Relaxed point defects in GaAs2In (R3m)

Each is one defect in a periodic cell, named by the atoms that it adds and removes. Nearby atoms may have rearranged, and its site needn't be the most stable one. Unless it was free, the lattice is the bulk crystal's, which may come from another functional.

One As vacancy (As23Ga12In12, charge -3), loosely relaxed in r2SCAN+rVV10:
47
Lattice="-8.2931 2.394 -6.7946 -2.0733 -8.3791 -6.7946 -10.3664 1.197 6.7946" pbc="T T T"
As -10.339 -5.967 -11.318
In -10.33 -3.612 -10.2
As -4.26 -7.19 -7.609
As -8.36 -0.091 -7.611
As -10.345 -3.667 -7.522
As -14.374 -3.617 -7.505
As -6.232 -3.597 -7.531
Ga -16.58 -4.736 -7.026
Ga -10.375 -1.264 -6.784
Ga -14.523 -1.202 -6.784
Ga -12.359 -4.845 -6.605
Ga -8.271 -4.773 -6.587
As -16.593 -4.78 -4.494
As -18.657 -1.206 -4.492
As -4.15 -4.811 -4.354
As -6.245 -1.189 -4.355
As -14.508 -1.194 -4.336
As -10.375 -1.232 -4.329
As -12.477 2.407 -4.329
As -12.063 -5.058 -4.12
As -8.587 -4.962 -4.111
In -14.445 -5.897 -3.489
In -6.292 -5.924 -3.372
In -12.467 -2.559 -3.443
In -8.28 -2.491 -3.375
In -16.624 -2.415 -3.416
In -4.142 -2.388 -3.403
In -10.335 1.219 -3.446
In -6.221 1.24 -3.409
In -14.673 1.258 -3.447
In -10.37 -5.982 -1.455
As -12.447 -2.371 -0.789
As -14.502 1.183 -0.792
As -10.368 1.198 -0.757
As -4.147 -2.391 -0.745
As -8.246 -2.263 -0.715
As -6.277 1.258 -0.73
Ga -10.321 -3.607 -0.23
Ga -14.491 -3.6 -0.02
Ga -16.587 0.026 -0.022
Ga -12.478 -0.017 -0.028
Ga -4.21 0.032 0.011
Ga -8.302 0.094 0.181
As -12.427 0.012 2.428
As -8.341 0.462 2.664
In -10.26 -1.179 3.303
Ga -10.38 1.19 6.498

One As vacancy (As23Ga12In12, charge +1), relaxed in r2SCAN+rVV10:
47
Lattice="-8.2931 2.394 -6.7946 -2.0733 -8.3791 -6.7946 -10.3664 1.197 6.7946" pbc="T T T"
In -10.395 -4.045 -10.179
As -4.176 -7.152 -7.509
As -14.532 -3.599 -7.525
As -10.383 -3.636 -7.515
As -8.277 -0.046 -7.508
As -6.222 -3.598 -7.449
Ga -14.525 -1.206 -6.781
Ga -10.38 -1.198 -6.782
Ga -16.584 -4.79 -6.746
Ga -12.456 -4.787 -6.729
Ga -8.317 -4.805 -6.728
Ga -4.122 -4.763 -6.704
Ga -6.181 -1.197 -6.705
As -4.062 -4.851 -4.274
As -16.781 -4.755 -4.289
As -8.372 -4.838 -4.292
As -12.516 -4.695 -4.286
As -18.726 -1.395 -4.291
As -14.479 -1.183 -4.331
As -6.233 -1.105 -4.274
As -10.278 -1.02 -4.33
As -12.241 2.379 -4.328
In -10.501 -6.071 -3.413
In -6.238 -5.974 -3.387
In -14.63 -5.948 -3.382
In -8.296 -2.422 -3.386
In -4.109 -2.376 -3.374
In -6.609 1.383 -3.375
In -9.917 1.456 -3.396
In -16.535 -2.369 -3.296
In -12.354 -2.275 -3.321
In -14.364 1.204 -3.32
As -10.367 -5.991 -0.738
As -12.426 -2.374 -0.697
As -8.309 -2.413 -0.731
As -4.156 -2.404 -0.743
As -14.488 1.195 -0.695
As -10.324 1.219 -0.736
As -6.267 1.197 -0.712
Ga -10.365 -3.594 0.048
Ga -12.398 0.021 0.016
Ga -4.15 -0.019 0.014
Ga -8.303 -0.024 0.068
As -8.25 -0.126 2.51
As -12.378 0.032 2.466
In -10.394 -1.329 3.415
Ga -10.376 1.187 6.463

One As vacancy (As23Ga12In12, charge -1), relaxed in r2SCAN+rVV10:
47
Lattice="-8.2931 2.394 -6.7946 -2.0733 -8.3791 -6.7946 -10.3664 1.197 6.7946" pbc="T T T"
In -10.659 -3.999 -10.12
As -8.239 -0.094 -7.556
As -6.218 -3.676 -7.527
As -14.477 -3.596 -7.533
As -10.389 -3.535 -7.468
As -3.993 -7.27 -7.343
Ga -8.349 -4.847 -6.813
Ga -14.502 -1.191 -6.784
Ga -16.503 -4.799 -6.72
Ga -12.405 -4.768 -6.679
Ga -4.125 -4.822 -6.727
Ga -6.192 -1.309 -6.732
Ga -10.333 -1.144 -6.677
Ga -8.039 2.186 -6.525
As -12.387 2.427 -4.365
As -16.67 -4.903 -4.269
As -8.41 -4.834 -4.347
As -4.152 -4.721 -4.291
As -18.835 -1.485 -4.281
As -14.512 -1.218 -4.325
As -6.221 -1.186 -4.301
As -12.462 -4.645 -4.227
As -10.263 -0.811 -4.235
In -6.76 1.385 -3.93
In -10.482 -6.103 -3.375
In -6.277 -5.928 -3.398
In -16.602 -2.476 -3.375
In -8.346 -2.404 -3.42
In -9.974 1.796 -3.367
In -4.103 -2.318 -3.344
In -12.315 -2.195 -3.314
In -14.435 1.187 -3.335
In -14.494 -5.957 -3.222
As -6.311 1.218 -1.001
As -10.312 -6.044 -0.717
As -12.416 -2.377 -0.684
As -8.316 -2.436 -0.743
As -4.13 -2.37 -0.715
As -14.501 1.168 -0.701
As -10.332 1.244 -0.721
Ga -12.401 0.03 0.042
Ga -8.268 -0.009 -0.023
Ga -4.178 0.063 -0.045
Ga -10.366 -3.652 0.066
As -8.277 -0.132 2.446
As -12.348 0.054 2.499
In -10.389 -1.407 3.382

One As vacancy (As23Ga12In12, charge -2, atomic moments summing to 0.6 μB), relaxed in r2SCAN+rVV10:
47
Lattice="-8.2931 2.394 -6.7946 -2.0733 -8.3791 -6.7946 -10.3664 1.197 6.7946" pbc="T T T"
Ga -10.167 -6.065 -13.174
In -10.657 -4.039 -10.255
As -6.229 -3.649 -7.552
As -14.485 -3.594 -7.535
As -10.383 -3.549 -7.541
As -8.258 -0.015 -7.525
As -4.04 -7.235 -7.406
Ga -8.344 -4.843 -6.821
Ga -6.224 -1.278 -6.758
Ga -14.495 -1.187 -6.788
Ga -16.543 -4.78 -6.744
Ga -12.398 -4.758 -6.704
Ga -4.154 -4.808 -6.745
Ga -10.32 -1.171 -6.705
As -8.394 -4.838 -4.359
As -16.764 -4.9 -4.297
As -12.492 -4.663 -4.254
As -4.165 -4.714 -4.304
As -18.841 -1.433 -4.308
As -14.525 -1.217 -4.327
As -6.203 -1.208 -4.321
As -10.279 -0.873 -4.251
As -12.265 2.369 -4.297
In -6.837 1.309 -3.799
In -10.484 -6.084 -3.391
In -6.267 -5.963 -3.408
In -16.634 -2.472 -3.398
In -8.329 -2.412 -3.427
In -14.578 -5.932 -3.265
In -4.101 -2.327 -3.338
In -12.334 -2.228 -3.327
In -14.389 1.192 -3.336
In -9.81 1.693 -3.326
As -6.244 1.186 -0.912
As -10.333 -6.022 -0.747
As -12.421 -2.379 -0.692
As -8.3 -2.412 -0.75
As -4.123 -2.368 -0.707
As -14.497 1.173 -0.703
As -10.318 1.232 -0.694
Ga -10.345 -3.641 0.039
Ga -8.239 0.003 0.018
Ga -4.15 0.064 0.032
Ga -12.402 0.023 0.055
As -8.253 -0.133 2.476
As -12.349 0.051 2.507
In -10.379 -1.386 3.426

One Ga vacancy (As24Ga11In12, charge -3), loosely relaxed in r2SCAN+rVV10:
47
Lattice="-8.2931 2.394 -6.7946 -2.0733 -8.3791 -6.7946 -10.3664 1.197 6.7946" pbc="T T T"
As -10.366 -5.984 -11.494
In -10.344 -3.759 -10.18
As -14.476 -3.591 -7.515
As -10.362 -3.599 -7.521
As -6.203 -3.585 -7.509
As -4.007 -7.311 -7.422
As -8.333 0.187 -7.423
Ga -4.166 -4.901 -6.796
Ga -8.278 -4.779 -6.767
Ga -16.612 -4.704 -6.786
Ga -14.489 -1.181 -6.774
Ga -10.287 -1.18 -6.798
Ga -6.332 -1.162 -6.797
Ga -12.412 -4.798 -6.73
As -16.585 -4.808 -4.319
As -12.44 -4.822 -4.285
As -8.287 -4.787 -4.314
As -4.1 -4.801 -4.327
As -18.675 -1.185 -4.318
As -14.51 -1.196 -4.32
As -10.377 -1.173 -4.322
As -6.205 -1.154 -4.328
As -12.423 2.37 -4.324
In -6.189 -5.991 -3.368
In -16.607 -2.406 -3.356
In -8.28 -2.368 -3.37
In -4.145 -2.396 -3.369
In -10.224 1.278 -3.392
In -6.354 1.297 -3.388
In -12.429 -2.406 -3.339
In -14.519 1.212 -3.342
In -14.551 -5.986 -3.232
In -10.339 -5.969 -3.223
As -12.435 -2.426 -0.704
As -8.277 -2.362 -0.721
As -4.131 -2.387 -0.722
As -14.546 1.218 -0.706
As -10.378 1.192 -0.735
As -6.227 1.206 -0.728
As -10.46 -6.041 -0.618
Ga -10.308 -3.658 0.011
Ga -12.472 -0.014 0.027
Ga -4.096 0.06 -0.005
Ga -8.291 0.028 0.064
As -12.419 0.012 2.474
As -8.322 0.017 2.508
In -10.386 -1.227 3.562

One In vacancy (As24Ga12In11, charge -3), relaxed in r2SCAN+rVV10:
47
Lattice="-8.2931 2.394 -6.7946 -2.0733 -8.3791 -6.7946 -10.3664 1.197 6.7946" pbc="T T T"
As -10.362 -5.982 -11.093
In -10.356 -3.571 -10.119
As -4.118 -7.201 -7.539
As -14.524 -3.606 -7.512
As -10.368 -3.611 -7.491
As -6.214 -3.587 -7.508
As -8.296 0.037 -7.54
Ga -20.616 -4.719 -6.762
Ga -16.684 -4.712 -6.761
Ga -10.345 -1.201 -6.757
Ga -14.546 -1.214 -6.734
Ga -12.459 -4.801 -6.622
Ga -8.265 -4.77 -6.612
As -16.53 -4.813 -4.304
As -4.17 -4.819 -4.323
As -14.482 -1.179 -4.285
As -10.367 -1.226 -4.309
As -6.258 -1.201 -4.323
As -18.654 -1.135 -4.304
As -12.465 2.407 -4.308
As -12.032 -5.071 -4.224
As -8.624 -4.98 -4.214
In -14.344 -5.936 -3.428
In -6.358 -5.912 -3.391
In -12.438 -2.602 -3.447
In -8.298 -2.55 -3.393
In -16.589 -2.396 -3.366
In -4.164 -2.404 -3.364
In -10.391 1.182 -3.354
In -14.694 1.303 -3.447
In -6.198 1.198 -3.325
As -10.365 -5.983 -0.969
As -12.41 -2.426 -0.761
As -14.527 1.239 -0.763
As -8.311 -2.391 -0.717
As -4.156 -2.4 -0.711
As -10.383 1.192 -0.726
As -6.238 1.208 -0.697
Ga -10.347 -3.713 0.034
Ga -14.481 -3.598 0.013
Ga -16.578 0.032 0.013
Ga -12.469 -0.014 -0.004
Ga -4.141 0.02 0.038
Ga -8.317 -0.004 0.17
As -12.455 -0.008 2.455
As -8.333 0.495 2.569
In -10.24 -1.074 3.366

One interstitial As atom (As25Ga12In12, charge +1), loosely relaxed in r2SCAN+rVV10:
49
Lattice="-8.2931 2.394 -6.7946 -2.0733 -8.3791 -6.7946 -10.3664 1.197 6.7946" pbc="T T T"
As -10.337 -5.99 -11.133
In -10.37 -3.634 -10.107
As -4.135 -7.172 -7.474
As -10.768 -3.644 -7.514
As -14.631 -3.493 -7.516
As -8.202 -0.033 -7.484
Ga -8.988 -5.245 -6.998
Ga -8.293 2.366 -6.781
Ga -12.736 -4.825 -6.725
Ga -16.625 -4.671 -6.714
Ga -10.259 -1.275 -6.701
Ga -14.389 -1.15 -6.703
As -7.699 -3.383 -6.447
As -8.193 -4.741 -4.369
As -16.587 -4.774 -4.267
As -12.497 -4.745 -4.304
As -4.082 -4.747 -4.264
As -14.439 -1.172 -4.277
As -10.296 -1.22 -4.27
As -6.166 -1.234 -4.293
As -12.393 2.397 -4.283
As -18.626 -1.235 -4.202
In -10.407 -5.959 -3.428
In -6.221 1.16 -3.375
In -14.517 -5.987 -3.299
In -6.146 -5.988 -3.348
In -16.506 -2.391 -3.302
In -12.384 -2.373 -3.288
In -4.075 -2.351 -3.291
In -14.467 1.218 -3.308
In -10.32 1.187 -3.333
In -8.256 -2.386 -3.209
As -10.396 -5.985 -0.757
As -6.286 0.907 -0.753
As -12.251 -2.392 -0.662
As -4.034 -2.395 -0.668
As -15.937 -2.111 -0.746
As -10.354 1.177 -0.697
As -14.339 1.375 -0.693
As -8.25 -2.482 -0.605
Ga -10.283 -3.668 0.142
Ga -14.221 -3.633 0.134
Ga -8.366 -0.125 0.091
Ga -12.375 0 0.072
Ga -4.08 -0.006 0.098
Ga -16.336 0.237 0.074
As -12.378 0.012 2.504
As -8.252 -0.003 2.51
In -10.328 -1.202 3.485

One interstitial As atom (As25Ga12In12, charge +3), loosely relaxed in r2SCAN+rVV10:
49
Lattice="-8.2931 2.394 -6.7946 -2.0733 -8.3791 -6.7946 -10.3664 1.197 6.7946" pbc="T T T"
As -10.27 -5.935 -11.121
In -10.379 -3.561 -10.056
As -6.234 -3.604 -7.632
As -4.118 -7.176 -7.484
As -14.522 -3.661 -7.517
As -10.359 -3.584 -7.456
As -8.273 0.019 -7.485
Ga -16.59 -4.853 -6.762
Ga -20.702 -4.772 -6.759
Ga -8.241 -4.759 -6.822
Ga -4.203 -4.763 -6.823
Ga -6.228 -1.265 -6.824
Ga -10.362 -1.165 -6.849
Ga -12.421 -4.793 -6.746
As -14.654 -1.283 -4.434
As -10.643 -1.021 -4.43
As -12.427 2.061 -4.432
As -16.559 -4.924 -4.335
As -4.257 -4.756 -4.331
As -12.328 -4.723 -4.319
As -8.204 -4.734 -4.333
As -6.233 -1.319 -4.332
As -18.757 -1.116 -4.332
In -16.743 -2.493 -3.479
In -3.756 -2.181 -3.416
In -6.288 -6.466 -3.339
In -14.398 -5.882 -3.301
In -12.593 -2.363 -3.34
In -8.734 -2.207 -3.337
In -14.563 1.041 -3.339
In -6.197 1.159 -3.264
In -10.226 1.28 -3.308
In -10.336 -5.968 -3.241
As -6.236 -3.606 -3.186
As -4.147 -2.396 -0.822
As -10.338 -5.971 -0.652
As -12.482 -2.381 -0.725
As -8.362 -2.359 -0.72
As -14.526 1.151 -0.723
As -10.336 1.216 -0.727
As -6.207 1.201 -0.664
Ga -6.255 -3.606 -0.086
Ga -12.413 0.015 -0.054
Ga -4.115 -0.014 -0.057
Ga -10.424 -3.564 0.035
Ga -8.289 0.025 0.05
As -12.15 0.16 2.365
As -8.178 0.062 2.478
In -10.212 -1.159 3.492

One interstitial As atom (As25Ga12In12, charge -1), loosely relaxed in r2SCAN+rVV10:
49
Lattice="-8.2931 2.394 -6.7946 -2.0733 -8.3791 -6.7946 -10.3664 1.197 6.7946" pbc="T T T"
As -10.31 -5.942 -11.107
In -10.364 -3.544 -10.113
As -12.805 -1.304 -7.79
As -3.994 -7.026 -7.522
As -6.2 -3.601 -7.473
As -10.29 -3.506 -7.474
As -8.03 0.032 -7.493
As -14.637 -3.712 -7.403
Ga -20.644 -4.732 -6.754
Ga -16.646 -4.897 -6.706
Ga -8.265 -4.768 -6.732
Ga -12.408 -4.68 -6.748
Ga -14.844 -1.26 -6.654
Ga -10.143 -1.074 -6.731
As -4.106 -4.797 -4.426
As -16.563 -4.794 -4.27
As -12.42 -4.793 -4.316
As -8.242 -4.768 -4.286
As -18.659 -1.161 -4.306
As -14.579 -1.156 -4.257
As -6.217 -1.169 -4.295
As -10.37 -1.146 -4.327
As -12.428 2.498 -4.22
In -12.46 -2.377 -3.433
In -4.195 -2.44 -3.377
In -10.329 1.252 -3.384
In -14.489 -6.051 -3.349
In -10.325 -5.938 -3.32
In -16.623 -2.392 -3.292
In -8.308 -2.368 -3.343
In -14.512 1.247 -3.33
In -6.195 1.21 -3.292
In -6.153 -5.873 -3.217
As -3.109 -1.627 -0.989
As -12.395 -2.286 -0.797
As -10.239 1.309 -0.756
As -10.318 -5.94 -0.694
As -8.422 -2.335 -0.71
As -14.411 1.15 -0.707
As -6.168 1.206 -0.668
Ga -14.398 -3.486 -0.037
Ga -10.434 -3.544 0.05
Ga -12.25 0.092 -0.008
Ga -16.43 -0.023 0.055
Ga -8.246 0.052 0.058
Ga -4.017 0.257 0.173
As -12.428 -0.033 2.397
As -8.288 0.046 2.492
In -10.358 -1.159 3.477

One interstitial As atom (As25Ga12In12, charge -3), loosely relaxed in r2SCAN+rVV10:
49
Lattice="-8.2931 2.394 -6.7946 -2.0733 -8.3791 -6.7946 -10.3664 1.197 6.7946" pbc="T T T"
As -10.37 -5.985 -11.086
In -10.34 -3.589 -10.108
As -4.23 -7.184 -7.459
As -10.484 -3.552 -7.461
As -8.139 -0.042 -7.5
As -14.573 -3.446 -7.438
As -6.928 -3.807 -7.204
Ga -10.238 -1.115 -6.839
Ga -12.53 -4.634 -6.697
Ga -8.364 2.339 -6.73
Ga -8.738 -5.145 -6.626
Ga -4.794 -4.932 -6.597
Ga -16.584 -4.607 -6.649
As -6.183 -1.209 -4.455
As -14.533 -1.13 -4.378
As -10.295 -1.132 -4.411
As -12.446 2.394 -4.301
As -8.431 -4.904 -4.203
As -4.19 -4.823 -4.24
As -12.502 -4.728 -4.24
As -16.634 -4.63 -4.196
As -18.527 -1.27 -4.188
In -8.267 -2.418 -3.454
In -4.14 -2.361 -3.417
In -12.389 -2.262 -3.421
In -6.213 1.142 -3.366
In -6.27 -6.003 -3.252
In -14.602 -5.95 -3.3
In -10.362 1.217 -3.306
In -10.505 -6.044 -3.223
In -14.491 1.207 -3.229
In -16.414 -2.339 -2.886
As -14.291 -1.873 -0.957
As -8.32 -2.482 -0.79
As -4.061 -2.406 -0.783
As -11.835 -1.976 -0.842
As -6.279 0.987 -0.717
As -10.145 1.4 -0.695
As -10.473 -5.984 -0.61
As -14.285 1.464 -0.608
Ga -16.218 -0.181 -0.188
Ga -6.156 -3.418 -0.009
Ga -8.308 -0.148 0.037
Ga -4.132 -0.078 0.038
Ga -12.178 0.329 0.066
Ga -10.296 -3.624 0.168
As -12.393 0.04 2.487
As -8.287 -0.036 2.498
In -10.37 -1.225 3.484

One interstitial As atom (As25Ga12In12, charge +2, atomic moments summing to 0.6 μB), loosely relaxed in r2SCAN+rVV10:
49
Lattice="-8.2931 2.394 -6.7946 -2.0733 -8.3791 -6.7946 -10.3664 1.197 6.7946" pbc="T T T"
Ga -10.346 -5.976 -13.541
As -10.315 -5.96 -11.111
In -10.36 -3.584 -10.063
As -6.231 -3.601 -7.585
As -4.122 -7.176 -7.489
As -14.523 -3.676 -7.501
As -10.37 -3.587 -7.464
As -8.274 0.016 -7.49
Ga -8.267 -4.771 -6.809
Ga -4.175 -4.768 -6.807
Ga -10.362 -1.167 -6.835
Ga -6.219 -1.237 -6.81
Ga -16.59 -4.845 -6.741
Ga -12.429 -4.794 -6.73
As -14.626 -1.267 -4.479
As -6.206 -1.228 -4.351
As -10.592 -1.073 -4.414
As -12.443 2.129 -4.416
As -16.57 -4.885 -4.313
As -8.281 -4.78 -4.345
As -4.167 -4.778 -4.348
As -12.364 -4.722 -4.304
As -18.73 -1.14 -4.312
As -6.257 -3.611 -3.466
In -16.681 -2.453 -3.437
In -3.791 -2.204 -3.419
In -6.267 -6.405 -3.312
In -14.428 -5.89 -3.304
In -12.585 -2.349 -3.346
In -8.674 -2.221 -3.304
In -14.543 1.042 -3.345
In -10.272 1.25 -3.314
In -6.21 1.191 -3.269
In -10.389 -5.996 -3.239
As -4.125 -2.385 -0.819
As -12.471 -2.376 -0.726
As -8.372 -2.358 -0.699
As -14.513 1.158 -0.725
As -10.337 1.213 -0.721
As -6.215 1.195 -0.67
As -10.348 -5.976 -0.644
Ga -6.242 -3.604 -0.179
Ga -12.408 0.016 -0.025
Ga -4.116 -0.015 -0.043
Ga -10.417 -3.568 0.054
Ga -8.291 0.016 0.066
As -12.167 0.148 2.391
As -8.19 0.034 2.492
In -10.229 -1.177 3.49

One interstitial As atom (As25Ga12In12, charge -2, atomic moments summing to 0.6 μB), loosely relaxed in r2SCAN+rVV10:
49
Lattice="-8.2931 2.394 -6.7946 -2.0733 -8.3791 -6.7946 -10.3664 1.197 6.7946" pbc="T T T"
As -10.369 -5.99 -11.089
In -10.346 -3.596 -10.121
As -4.223 -7.276 -7.46
As -10.5 -3.511 -7.476
As -8.093 -0.053 -7.497
As -14.602 -3.474 -7.439
As -6.784 -3.789 -7.297
Ga -10.215 -1.097 -6.831
Ga -8.713 -5.002 -6.653
Ga -16.617 -4.656 -6.683
Ga -12.535 -4.611 -6.688
Ga -8.316 2.327 -6.734
Ga -4.711 -5.03 -6.587
As -6.196 -1.224 -4.359
As -14.537 -1.133 -4.367
As -10.309 -1.115 -4.41
As -12.465 2.4 -4.295
As -8.408 -4.843 -4.229
As -4.202 -4.844 -4.225
As -16.624 -4.713 -4.236
As -12.505 -4.73 -4.238
As -18.551 -1.258 -4.199
In -8.311 -2.391 -3.395
In -4.134 -2.39 -3.386
In -12.399 -2.275 -3.436
In -14.583 -5.984 -3.295
In -6.292 -6 -3.25
In -14.52 1.217 -3.266
In -10.376 1.233 -3.308
In -6.226 1.159 -3.338
In -10.475 -6.004 -3.246
In -16.425 -2.411 -3.029
As -14.214 -1.997 -0.955
As -11.778 -1.924 -0.883
As -4.081 -2.415 -0.757
As -8.304 -2.399 -0.748
As -6.272 1.074 -0.698
As -10.199 1.439 -0.694
As -10.458 -5.951 -0.629
As -14.381 1.391 -0.642
Ga -6.186 -3.453 0.003
Ga -16.218 -0.256 -0.015
Ga -4.171 -0.086 0.052
Ga -8.314 -0.049 0.055
Ga -12.225 0.328 0.059
Ga -10.294 -3.592 0.167
As -12.405 0.014 2.477
As -8.306 0.001 2.501
In -10.366 -1.219 3.485

One interstitial Ga atom (As24Ga13In12, charge +3), relaxed in r2SCAN+rVV10:
49
Lattice="-8.2931 2.394 -6.7946 -2.0733 -8.3791 -6.7946 -10.3664 1.197 6.7946" pbc="T T T"
As -10.361 -5.977 -11.146
In -10.256 -3.625 -10.098
As -6.207 -3.584 -7.55
As -4.112 -7.21 -7.539
As -14.497 -3.583 -7.484
As -10.392 -3.553 -7.506
As -8.296 0.046 -7.535
Ga -20.686 -4.758 -6.783
Ga -16.556 -4.79 -6.772
Ga -12.427 -4.794 -6.772
Ga -8.36 -4.827 -6.847
Ga -14.499 -1.188 -6.779
Ga -10.338 -1.158 -6.786
Ga -6.206 -3.577 -5.014
As -4.126 -4.796 -4.351
As -10.408 -1.139 -4.364
As -12.411 2.328 -4.367
As -16.528 -4.848 -4.33
As -8.267 -4.77 -4.348
As -12.37 -4.742 -4.343
As -14.501 -1.195 -4.341
As -6.206 -1.173 -4.345
As -18.678 -1.116 -4.332
In -16.607 -2.407 -3.543
In -14.417 -5.968 -3.357
In -12.439 -2.373 -3.355
In -14.49 1.178 -3.355
In -6.207 -6.142 -3.286
In -10.427 -6.02 -3.267
In -8.418 -2.298 -3.283
In -3.998 -2.315 -3.297
In -10.339 1.214 -3.323
In -6.202 1.317 -3.301
As -10.324 -5.961 -0.676
As -12.401 -2.361 -0.743
As -8.278 -2.381 -0.687
As -4.14 -2.394 -0.708
As -14.464 1.213 -0.743
As -10.346 1.208 -0.719
As -6.2 1.157 -0.711
Ga -14.404 -3.636 -0.064
Ga -16.567 0.116 -0.058
Ga -10.352 -3.563 0.02
Ga -12.408 0.018 0.006
Ga -8.292 0.017 0.029
Ga -4.099 0.001 0.005
As -12.361 0.04 2.428
As -8.212 0.037 2.456
In -10.297 -1.123 3.443

One interstitial In atom (As24Ga12In13, charge +3), loosely relaxed in r2SCAN+rVV10:
49
Lattice="-8.2931 2.394 -6.7946 -2.0733 -8.3791 -6.7946 -10.3664 1.197 6.7946" pbc="T T T"
Ga -10.346 -5.973 -13.534
As -10.399 -6.009 -11.103
In -10.21 -3.684 -10.031
As -6.237 -3.601 -7.617
As -4.138 -7.236 -7.51
As -10.412 -3.573 -7.453
As -8.334 0.034 -7.509
As -14.519 -3.599 -7.443
Ga -8.392 -4.844 -6.782
Ga -14.513 -1.199 -6.76
Ga -16.58 -4.81 -6.744
Ga -12.454 -4.815 -6.736
Ga -10.367 -1.173 -6.748
In -6.197 -3.582 -4.996
As -4.052 -4.873 -4.284
As -16.549 -4.843 -4.308
As -12.412 -4.77 -4.31
As -8.357 -4.827 -4.259
As -14.482 -1.183 -4.33
As -10.429 -1.16 -4.328
As -18.688 -1.141 -4.309
As -6.243 -1.079 -4.284
As -12.438 2.32 -4.33
In -16.585 -2.394 -3.577
In -14.46 -5.985 -3.327
In -12.455 -2.402 -3.329
In -4.013 -2.321 -3.264
In -14.522 1.181 -3.328
In -10.381 1.189 -3.283
In -6.215 -6.159 -3.239
In -10.5 -6.07 -3.217
In -8.441 -2.307 -3.24
In -6.217 1.372 -3.237
As -12.423 -2.38 -0.719
As -4.159 -2.403 -0.681
As -14.491 1.2 -0.719
As -10.373 1.19 -0.685
As -6.227 1.15 -0.658
As -10.354 -5.981 -0.634
As -8.302 -2.398 -0.649
Ga -14.411 -3.669 -0.033
Ga -10.379 -3.579 0.049
Ga -12.436 -0.001 0.03
Ga -4.127 -0.014 0.044
Ga -16.602 0.125 -0.031
Ga -8.321 -0.002 0.059
As -12.387 0.028 2.449
As -8.26 0.005 2.485
In -10.339 -1.156 3.469

In in place of one As atom (As23Ga12In13, charge -2), loosely relaxed in r2SCAN+rVV10:
48
Lattice="-8.2931 2.394 -6.7946 -2.0733 -8.3791 -6.7946 -10.3664 1.197 6.7946" pbc="T T T"
As -10.421 -6.017 -11.045
In -10.344 -3.589 -10.171
As -6.16 -3.555 -7.554
As -14.468 -3.587 -7.54
As -10.353 -3.626 -7.537
As -4.196 -7.213 -7.447
As -8.348 -0.028 -7.447
Ga -12.438 -4.788 -6.809
Ga -4.119 -4.793 -6.767
Ga -8.222 -4.747 -6.825
Ga -10.376 -1.256 -6.752
Ga -14.498 -1.187 -6.781
Ga -6.212 -1.169 -6.766
Ga -16.54 -4.753 -6.748
Ga -8.33 2.372 -6.704
As -12.452 -4.801 -4.389
As -8.294 -4.788 -4.415
As -16.519 -4.816 -4.288
As -4.148 -4.788 -4.321
As -14.497 -1.186 -4.333
As -10.387 -1.22 -4.307
As -6.218 -1.197 -4.321
As -18.652 -1.123 -4.289
As -12.466 2.385 -4.306
In -10.367 -5.982 -3.393
In -6.252 -5.972 -3.371
In -16.589 -2.393 -3.395
In -8.295 -2.427 -3.369
In -6.207 1.216 -3.376
In -14.474 -5.995 -3.276
In -12.456 -2.442 -3.328
In -4.142 -2.393 -3.337
In -14.561 1.209 -3.327
In -10.41 1.168 -3.299
In -10.389 -6.002 -0.707
As -12.413 -2.397 -0.693
As -8.27 -2.357 -0.745
As -4.135 -2.387 -0.705
As -14.502 1.223 -0.692
As -10.412 1.169 -0.687
As -6.241 1.226 -0.741
Ga -10.318 -3.572 0.043
Ga -12.496 -0.033 0.036
Ga -8.29 0 -0.013
Ga -4.199 0.021 0.042
As -8.307 -0.001 2.407
As -12.436 0 2.493
In -10.352 -1.157 3.518

In in place of one As atom (As23Ga12In13, charge -1, atomic moments summing to 0.6 μB), relaxed in r2SCAN+rVV10:
48
Lattice="-8.2931 2.394 -6.7946 -2.0733 -8.3791 -6.7946 -10.3664 1.197 6.7946" pbc="T T T"
As -10.39 -5.997 -11.124
In -10.343 -3.598 -10.174
As -4.233 -7.203 -7.469
As -14.436 -3.594 -7.512
As -10.347 -3.632 -7.53
As -6.178 -3.569 -7.518
As -8.356 -0.061 -7.467
Ga -16.508 -4.778 -6.799
Ga -12.403 -4.807 -6.786
Ga -8.243 -4.758 -6.785
Ga -4.123 -4.795 -6.751
Ga -10.393 -1.26 -6.751
Ga -14.499 -1.19 -6.767
Ga -6.217 -1.176 -6.751
As -16.551 -4.796 -4.325
As -12.465 -4.783 -4.341
As -8.275 -4.779 -4.342
As -4.141 -4.785 -4.31
As -18.649 -1.158 -4.32
As -14.509 -1.197 -4.321
As -10.38 -1.213 -4.307
As -6.213 -1.194 -4.31
As -12.461 2.388 -4.311
In -10.377 -5.994 -3.457
In -16.597 -2.4 -3.364
In -6.216 1.221 -3.381
In -14.517 -5.99 -3.299
In -6.218 -5.988 -3.343
In -12.453 -2.407 -3.314
In -8.292 -2.393 -3.341
In -4.135 -2.389 -3.339
In -14.529 1.189 -3.317
In -10.378 1.191 -3.344
In -10.387 -5.995 -0.665
As -12.429 -2.382 -0.689
As -4.142 -2.393 -0.706
As -8.256 -2.326 -0.716
As -14.501 1.199 -0.691
As -10.395 1.18 -0.709
As -6.246 1.237 -0.736
Ga -10.318 -3.527 0.001
Ga -0.092 -0.051 -0.014
Ga -12.481 -0.023 0.031
Ga -8.291 0.04 0.007
Ga -4.214 0.009 0.04
As -12.429 0.007 2.484
As -8.3 -0.026 2.452
In -10.372 -1.194 3.499
